Relaxed structures: amorphous Zn50In36W14 oxide

A learned potential made each cell by melting and quenching, and DFT then relaxed it at 0 K.

A cell of the glass, with its volume free (In14O59W6Zn20), relaxed in r2SCAN+rVV10:
99
Lattice="11.0511 0 0 0 11.0511 0 0 0 11.0511" pbc="T T T"
O 3.485 4.471 0.134
W 2.519 8.12 0.076
In 7.908 10.077 0.121
In 0.245 0 0.346
O 4.15 7.467 0.539
O 9.865 9.491 0.479
O 4.897 2.19 0.61
O 6.1 5.069 0.749
O 0.631 4.451 0.774
O 2.12 0.507 0.923
O 6.942 7.889 0.877
O 10.011 1.494 1.009
O 8.589 3.528 1.242
O 10.597 6.993 1.163
Zn 5.415 0.531 1.367
Zn 5.207 8.856 1.376
O 1.826 8.655 1.623
O 7.346 0.428 1.74
In 9.874 5.141 1.722
In 4.671 3.823 1.852
Zn 7.677 2.364 2.478
O 2.716 3.096 2.499
In 10.602 8.605 2.453
O 4.473 10.253 2.473
Zn 2.394 10.628 2.557
O 0.275 10.586 2.659
Zn 10.462 1.303 3.002
O 4.428 5.514 3.093
O 5.986 2.891 3.204
O 8.689 8.969 3.214
O 10.874 3.384 3.282
O 8.869 5.791 3.389
O 1.63 5.635 3.471
W 1.552 3.869 3.599
In 7.695 10.65 3.654
O 8.647 1.438 3.916
O 6.239 7.368 4.01
Zn 8.183 7.417 4.178
O 0.213 8.307 4.509
Zn 4.424 10.555 4.49
O 2.578 10.868 4.539
W 4.897 6.38 4.563
O 3.458 7.464 4.781
Zn 0.536 10.186 4.847
O 0.085 1.018 4.949
Zn 9.31 4.979 5.039
Zn 1.461 6.842 4.98
O 6.189 10.28 4.95
In 6.245 3.078 5.234
O 2.094 3.339 5.205
Zn 1.895 1.38 5.594
O 5.228 4.872 5.589
O 8.158 3.643 5.731
O 10.871 5.711 5.841
In 9.494 1.992 5.857
O 8.408 7.513 6.149
O 5.222 1.631 6.233
Zn 6.5 0.217 6.618
In 10.452 7.712 6.568
Zn 3.598 8.133 6.724
O 8.413 0.512 6.797
O 5.257 7.079 6.768
O 1.77 7.476 6.877
O 10.908 9.732 7.01
O 10.674 2.96 7.216
O 2.153 1.209 7.475
Zn 3.891 2.126 7.616
Zn 10.783 4.786 7.625
In 7.092 7.978 7.647
O 3.504 9.765 7.596
Zn 5.082 5.398 7.68
O 6.43 9.873 7.934
In 1.589 10.164 8.205
In 9.386 10.608 8.312
O 4.641 3.797 8.396
Zn 0.693 2.088 8.511
O 10.437 6.606 8.459
Zn 1.411 6.766 8.577
O 1.485 4.753 8.739
In 4.85 10.243 9.149
O 6.317 6.628 9.235
O 8.574 8.819 9.211
O 0.159 0.274 9.274
O 4.451 1.194 9.272
Zn 5.504 2.826 9.833
O 10.128 3.237 9.802
O 1.02 8.616 9.764
O 8.563 0.698 9.993
O 7.372 3.061 10.006
O 1.83 2.568 10.102
In 10.12 7.694 10.263
O 3.205 9.602 10.33
W 1.851 4.346 10.519
O 1.978 6.452 10.484
W 8.904 2.435 10.732
Zn 3.262 1.379 10.813
O 8.613 5.952 10.81
W 6.897 6.375 10.947
O 5.852 10.128 10.987

A cell of the glass, with its volume free (In16O60W5Zn21), relaxed in r2SCAN+rVV10:
102
Lattice="10.9829 0 0 0 10.9829 0 0 0 10.9829" pbc="T T T"
O 3.637 3.265 0.125
Zn 5.46 3.85 0.162
O 0.861 8.171 0.247
O 4.997 0.138 0.528
Zn 7.428 6.402 0.528
O 4.117 8.525 0.667
Zn 1.023 10.192 0.893
O 10.012 10.447 0.899
Zn 6.627 1.069 1.068
In 10.009 3.954 1.051
In 2.295 4.324 1.29
O 0.374 5.625 1.282
O 2.318 0.571 1.422
O 0.769 2.91 1.407
O 5.865 5.441 1.372
O 2.721 6.352 1.384
Zn 4.568 6.782 1.375
O 6.794 8.134 1.401
O 6.011 2.72 1.812
O 8.585 5.371 1.76
W 1.022 7.216 2.065
In 3.745 10.127 2.141
O 1.885 8.872 2.347
O 7.567 10.894 2.267
In 8.399 8.988 2.436
O 8.984 2.782 2.489
O 10.22 7.744 2.507
In 7.24 4.162 2.815
In 1.603 1.854 3.076
O 2.897 3.541 3.163
In 9.119 0.806 3.283
O 0.198 0.431 3.444
In 4.637 2.536 3.38
Zn 9.216 6.329 3.429
Zn 5.922 7.605 3.589
O 3.655 0.764 3.702
O 1.44 6.637 3.73
O 4.591 9.011 3.707
O 7.757 7.577 3.992
Zn 9.849 3.455 4.169
O 4.711 6.234 4.261
O 9.197 9.851 4.268
O 6.115 3.461 4.496
O 8.626 4.867 4.493
In 3.15 7.53 4.729
O 0.595 2.976 4.812
In 0.264 9.879 4.865
O 8.808 1.839 5.076
O 2.212 9.368 5.052
In 3.986 10.452 5.366
Zn 8.44 8.465 5.54
Zn 5.129 4.899 5.6
Zn 1.294 4.494 5.835
O 5.702 0.399 6.028
In 6.95 2.044 6.007
O 10.425 8.15 5.954
Zn 10.494 1.93 6.191
O 10.735 5.624 6.235
O 4.152 3.284 6.271
O 2.202 6.417 6.342
Zn 8.896 4.796 6.479
O 4.385 8.515 6.474
O 2.729 0.799 6.644
O 10.847 0.091 6.657
W 0.628 7.151 7.013
O 7.18 3.705 7.162
O 7.774 9.134 7.188
O 5.231 6.078 7.254
Zn 9.14 10.52 7.391
W 3.197 2.335 7.482
O 9.859 3.186 7.487
O 1.868 3.663 7.525
O 1.342 8.715 7.641
Zn 6.334 10.555 7.679
O 8.261 6.115 7.785
O 7.792 0.917 7.874
W 4.733 7.685 8.076
Zn 6.584 5.189 8.371
In 1.073 10.721 8.384
O 4.411 1.93 8.742
O 0.118 6.608 8.687
Zn 7.931 7.881 8.666
O 5.103 9.506 8.726
Zn 0.326 2.992 8.841
In 8.215 2.772 8.903
O 1.842 1.727 8.986
O 3.279 7.265 8.979
O 10.096 9.709 9.104
Zn 9.464 5.549 9.209
O 6.097 7.341 9.394
O 10.306 1.126 9.463
O 9.918 3.877 9.982
O 6.925 4.144 9.951
Zn 10.436 7.98 10.038
O 7.752 9.853 10.068
O 2.194 10.299 10.074
O 8.775 7.085 10.286
W 9.189 0.004 10.358
Zn 2.611 8.416 10.381
In 3.259 1.223 10.589
O 8.092 1.457 10.745
In 5.862 9.256 10.772

A cell of the glass, with its volume free (In14O59W6Zn20), relaxed in r2SCAN+rVV10:
99
Lattice="10.8288 0 0 0 10.8288 0 0 0 10.8288" pbc="T T T"
O 7.019 0.547 0.322
O 5.497 3.082 0.342
In 1.564 10.25 0.639
O 8.732 3.163 0.727
O 9.571 6.577 0.697
O 2.222 2.911 1.086
O 1.618 6.328 1.442
O 10.82 8.977 1.443
O 4.647 0.869 1.459
In 7.344 6.785 1.536
O 3.178 9.293 1.508
O 10.052 0.944 1.721
Zn 4.15 2.709 1.708
Zn 7.064 3.46 1.679
In 3.591 7.325 1.792
Zn 0.804 2.006 2.147
Zn 2.108 4.683 2.218
In 6.516 0.19 2.37
O 5.564 7.445 2.489
O 8.312 9.812 2.462
In 10.63 7.084 2.566
O 1.353 0.192 2.708
O 6.883 5.008 2.806
O 3.942 4.15 2.931
W 9.965 10.327 2.941
O 7.105 2.031 3.051
O 8.649 7.092 3.193
In 3.275 10.387 3.341
O 1.154 3.457 3.4
Zn 5.166 5.552 3.604
O 3.299 6.551 3.713
O 5.333 10.097 3.849
O 10.717 8.949 3.989
O 9.662 4.356 4.099
Zn 3.191 3.045 4.24
Zn 5.956 8.267 4.228
O 9.612 0.566 4.312
O 0.832 6.124 4.343
O 3.58 1.229 4.594
In 7.946 5.745 4.606
In 8.259 2.351 4.737
O 2.705 8.838 4.813
W 0.315 3.958 5.094
O 5.919 6.517 5.152
W 2.241 7.108 5.155
Zn 5.384 0.641 5.398
O 7.358 9.126 5.36
O 2.043 3.207 5.73
O 7.601 4.058 5.771
Zn 0.256 9.47 5.794
O 7.085 1.212 5.945
O 10.228 2.586 5.873
O 8.857 7.045 6.186
O 3.225 6.225 6.323
In 2.569 1.348 6.629
O 0.373 4.929 6.623
O 1.017 7.756 6.588
W 8.021 8.611 6.902
O 1.164 10.736 6.877
O 4.359 0.458 7.042
Zn 5.047 6.534 7.019
O 9.559 9.647 7.107
Zn 7.275 4.413 7.558
In 10.305 6.454 7.638
O 6.579 7.665 7.612
Zn 7.602 1.054 7.729
Zn 10.265 3.154 7.844
Zn 5.041 9.783 7.907
O 7.114 10.001 8.08
O 1.353 2.4 8.207
O 4.013 8.149 8.241
O 5.785 5.238 8.332
Zn 2.097 8.216 8.283
O 9.108 4.666 8.382
In 10.779 0.053 8.555
O 9.289 1.623 8.619
O 8.925 7.603 8.783
O 6.216 1.798 8.964
O 0.85 6.798 9.227
Zn 7.138 6.725 9.273
O 1.173 9.398 9.563
O 3.026 4.245 9.71
O 3.501 1.713 9.838
O 4.93 10.261 9.929
W 1.818 2.878 9.958
Zn 4.826 8.162 10.049
Zn 7.469 9.698 10.027
Zn 5.161 4.758 10.122
O 9.375 10.156 10.086
O 0.372 3.936 10.213
W 5.198 1.213 10.309
Zn 2.182 5.97 10.276
In 10.285 8.189 10.32
O 0.9 1.162 10.444
In 9.197 4.809 10.488
O 7.124 5.408 10.733
O 6.681 8.114 10.702
In 9.008 1.322 10.769
O 4.053 6.491 10.759

A cell of the glass, with its volume free (In14O59W6Zn20), relaxed in r2SCAN+rVV10:
99
Lattice="10.8815 0 0 0 10.8815 0 0 0 10.8815" pbc="T T T"
In 4.932 9.016 0.023
In 5.048 5.383 0.132
Zn 10.605 9.601 0.059
O 6.023 10.714 0.176
In 7.831 7.202 0.349
O 5.635 3.426 0.396
In 9.548 1.679 0.706
O 3.499 1.41 0.867
O 9.087 10.4 1.206
O 7.48 1.522 1.25
O 9.078 3.721 1.35
O 3.345 8.624 1.309
O 6.671 5.775 1.586
Zn 10.662 6.023 1.746
O 6.795 8.801 1.659
O 0.938 9.898 1.694
In 7.103 3.639 1.873
O 3.731 5.26 1.94
W 7.126 10.673 1.851
O 9.067 7.142 2.02
O 1.373 7.146 2.133
O 10.577 1.571 2.527
W 1.969 8.769 2.71
In 3.556 1.095 2.822
O 5.717 0.378 2.879
O 0.343 4.485 2.876
In 7.178 7.116 3.238
In 10.193 10.384 3.169
O 1.952 2.285 3.497
O 8.091 10.607 3.463
W 3.79 5.843 3.602
O 3.103 10.107 3.595
W 0.176 2.967 3.721
O 6.517 3.265 3.796
O 3.297 7.574 3.93
O 5.467 5.843 4.102
O 0.776 8.987 4.109
O 9.325 3.073 4.437
Zn 6.094 1.574 4.528
O 6.2 8.409 4.582
O 2.89 4.85 4.776
O 8.236 6.048 4.772
O 4.139 1.537 4.865
O 10.543 0.406 5.009
Zn 7.701 4.149 5.015
O 0.136 6.542 5.057
O 9.082 8.686 5.069
Zn 7.355 9.799 5.097
Zn 2.812 2.915 5.258
O 0.83 3.288 5.486
Zn 3.301 10.785 5.498
Zn 9.078 1.444 5.658
W 9.521 7.027 5.738
In 4.447 8.279 5.71
O 7.248 0.724 5.86
In 0.477 9.846 6.267
O 2.454 9.203 6.38
O 4.788 10.124 6.676
Zn 2.675 5.368 6.832
O 4.135 6.602 6.813
O 7.093 4.056 6.863
Zn 10.703 4.184 6.862
O 3.466 3.493 7.071
O 9.407 5.696 7.14
O 9.601 2.573 7.163
O 7.712 7.776 7.271
O 10.268 8.154 7.316
Zn 5.971 0.504 7.404
O 1.439 0.572 7.446
Zn 5.276 3.699 7.597
O 9.564 10.584 7.701
O 1.098 5.303 7.926
Zn 2.719 2.02 8.013
In 7.371 5.798 8.033
Zn 3.138 9.988 8.122
Zn 7.923 2.691 8.18
W 8.485 9.2 8.212
O 6.1 2.063 8.504
O 7.008 10.098 8.508
In 10.752 1.507 8.556
Zn 4.354 6.866 8.698
O 5.568 5.182 8.851
In 10.693 6.695 8.964
O 3.617 0.732 9.181
O 3.619 8.582 9.346
O 1.508 2.737 9.428
O 9.169 2.574 9.702
O 8.643 5.967 9.692
Zn 1.78 4.582 9.804
O 8.887 8.682 9.871
O 0.675 8.222 10.047
O 3.178 5.901 10.13
O 5.934 7.32 10.277
O 0.185 0.576 10.432
In 5.148 1.631 10.396
Zn 9.478 4.362 10.483
Zn 2.037 1.143 10.608
O 0.222 5.418 10.712
Zn 2.319 7.586 10.728

A cell of the glass, with its volume free (In14O59W6Zn20), relaxed in r2SCAN+rVV10:
99
Lattice="10.7638 0 0 0 10.7638 0 0 0 10.7638" pbc="T T T"
In 8.314 2.551 0.026
O 5.611 8.964 0.02
O 1.763 0.558 0.187
Zn 10.713 6.767 0.177
O 0.058 8.782 0.338
In 7.488 7.883 0.359
O 10.001 1.23 0.512
O 4.861 3.832 0.512
In 3 4.833 0.892
O 6.705 1.358 1.004
Zn 4.878 2.015 1.107
O 8.28 9.785 1.182
O 9.151 6.865 1.337
O 2.73 8.672 1.382
O 1.15 5.76 1.52
O 8.699 3.831 1.649
O 0.85 2.68 1.883
In 4.744 8.36 1.864
Zn 2.243 10.474 1.984
O 3.924 6.425 2.189
O 3.71 1.005 2.293
In 7.633 5.501 2.254
O 6.674 7.423 2.315
In 9.939 8.909 2.27
In 10.562 4.436 2.449
Zn 10.28 1.363 2.56
In 7.244 0.275 2.694
Zn 1.998 7.227 2.698
O 3.185 4.118 2.946
O 0.535 10.511 2.879
Zn 2.419 2.378 2.961
O 5.866 4.886 3.164
O 5.641 9.762 3.266
O 8.739 1.263 3.679
O 0.458 7.914 3.673
W 4.28 5.388 3.855
O 9.214 5.363 3.891
O 3.15 9.603 3.855
O 5.699 1.458 3.974
O 8.716 9.079 4.024
W 4.205 0.332 4.248
Zn 6.848 8.19 4.154
O 10.64 3.28 4.431
O 2.798 6.419 4.475
Zn 1.16 9.666 4.621
O 2.874 1.561 4.747
O 5.227 6.911 4.817
In 9.637 7.159 4.849
O 7.386 3.841 5.028
Zn 9.23 0.077 5.148
Zn 5.823 2.799 5.372
O 4.401 4.189 5.359
W 9.102 3.676 5.451
O 0.323 0.417 5.701
Zn 1.102 2.166 5.727
O 4.722 10.459 5.812
O 7.714 7.491 5.899
In 3.56 7.9 5.902
O 1.974 9.122 6.325
O 9.056 2.208 6.469
O 7.995 10.334 6.613
Zn 6.226 6.594 6.651
O 10.351 7.317 6.732
O 9.421 4.838 6.775
Zn 6.197 9.756 6.846
O 1.388 3.624 6.964
O 5.941 1.924 7.103
In 3.256 4.47 7.063
O 2.767 6.415 7.248
O 5.183 8.166 7.306
In 8.896 8.581 7.445
Zn 1.21 10.725 7.441
O 3.04 0.991 7.595
Zn 7.751 1.294 7.624
Zn 1.083 7.99 7.702
O 5.795 5.427 8.053
In 0.105 4.563 8.32
W 4.522 1.52 8.37
O 10.641 9.584 8.36
O 4.255 3.396 8.535
O 5.56 10.616 8.524
O 0.662 1.472 8.753
O 2.714 8.661 9.024
Zn 4.638 8.858 9.067
Zn 2.7 6.725 9.159
O 0.731 6.307 9.251
O 8.133 8.637 9.329
O 8.108 0.856 9.429
O 6.812 3.349 9.545
W 5.676 4.75 9.748
O 10.143 3.46 9.934
O 4.336 1.268 10.125
O 4.013 5.802 10.065
In 9.531 10.177 10.073
O 2.031 3.418 10.348
Zn 6.513 10.734 10.321
W 0.827 2.056 10.413
Zn 1.798 9.335 10.495
O 6.782 5.833 10.702

A cell of the glass, with its volume free (In16O60W5Zn21), relaxed in r2SCAN+rVV10:
102
Lattice="11.1037 0 0 0 11.1037 0 0 0 11.1037" pbc="T T T"
O 10.695 3.481 0.054
O 9.553 6.008 0.206
In 9.162 9.655 0.186
O 5.338 2.463 0.51
O 2.06 2.595 0.564
O 4.873 8.311 0.638
In 7.393 6.09 0.726
O 5.409 5.358 0.827
In 0.32 1.487 0.997
In 3.647 6.435 0.965
In 3.19 9.604 1.06
Zn 8.47 2.553 1.211
O 1.699 5.247 1.331
O 7.341 9.741 1.301
O 3.802 0.4 1.429
Zn 10.756 5.068 1.382
In 5.915 0.295 1.549
O 10.102 8.586 1.643
O 7.889 4.318 1.759
O 1.284 10.707 1.831
In 5.75 3.66 2.165
O 2.455 8.036 2.254
O 9.865 1.721 2.361
Zn 2.323 3.762 2.358
O 7.072 1.724 2.451
Zn 5.966 8.332 2.462
O 7.495 7.045 2.639
Zn 0.6 9.001 2.557
Zn 8.572 8.624 2.819
Zn 2.473 0.676 2.902
O 4.627 6.906 3.022
O 5.329 10.035 3.228
O 3.948 3.734 3.341
O 10.448 4.871 3.263
O 1.414 2.375 3.426
In 8.27 5.062 3.717
Zn 10.7 2.922 3.787
In 8.396 0.993 3.897
O 8.653 10.061 4.035
O 6.443 4.284 4.101
O 1.997 6.037 4.057
W 3.211 7.347 4.078
O 3.759 0.771 4.27
O 0.184 8.407 4.36
O 8.954 2.957 4.74
In 11.038 6.378 4.651
O 2.894 8.94 4.834
Zn 2.847 2.399 4.919
W 5.155 10.796 5.043
O 6.595 0.752 5.144
In 4.798 4.705 5.124
O 9.022 6.3 5.184
Zn 10.045 9.68 5.182
O 4.163 6.683 5.594
O 5.733 9.181 5.673
O 9.757 0.674 5.942
O 1.31 1.658 6.122
O 3.588 3.538 6.244
Zn 1.491 8.478 6.34
O 0.788 6.631 6.54
O 4.338 0.103 6.637
O 0.182 9.906 6.642
In 8.636 2.365 6.739
O 6.623 5.137 6.909
Zn 8.716 5.623 6.888
Zn 4.805 8.093 6.991
W 0.267 0.638 7.098
Zn 1.16 5.226 7.615
O 2.967 8.629 7.623
O 9.229 4.033 7.79
O 7.227 1.404 7.938
Zn 6.879 10.635 7.93
Zn 3.372 2.842 7.993
O 8.918 7.059 8.164
O 10.316 1.6 8.256
O 1.468 0.121 8.416
O 5.526 9.395 8.433
O 1.761 3.764 8.531
In 3.637 10.547 8.508
W 6.033 5.256 8.596
O 5.085 6.761 8.649
O 5.071 3.779 8.884
O 3.953 1.425 9.159
Zn 2.813 7.64 9.201
O 11.086 5.809 9.297
O 8.216 10.19 9.408
Zn 9.028 0.82 9.518
In 6.133 1.936 9.737
Zn 9.462 3.694 9.66
O 7.404 5.174 9.731
W 9.781 7.007 9.718
O 10.724 8.532 9.882
Zn 0.808 10.145 9.939
O 2.776 6.13 10.199
O 2.603 9.463 10.181
O 8.173 2.324 10.413
In 6.356 9.118 10.364
In 1.52 4.373 10.475
O 5.755 0.004 10.563
O 7.991 7.739 10.572
O 10.528 0.133 10.768
Zn 3.618 1.694 11.075
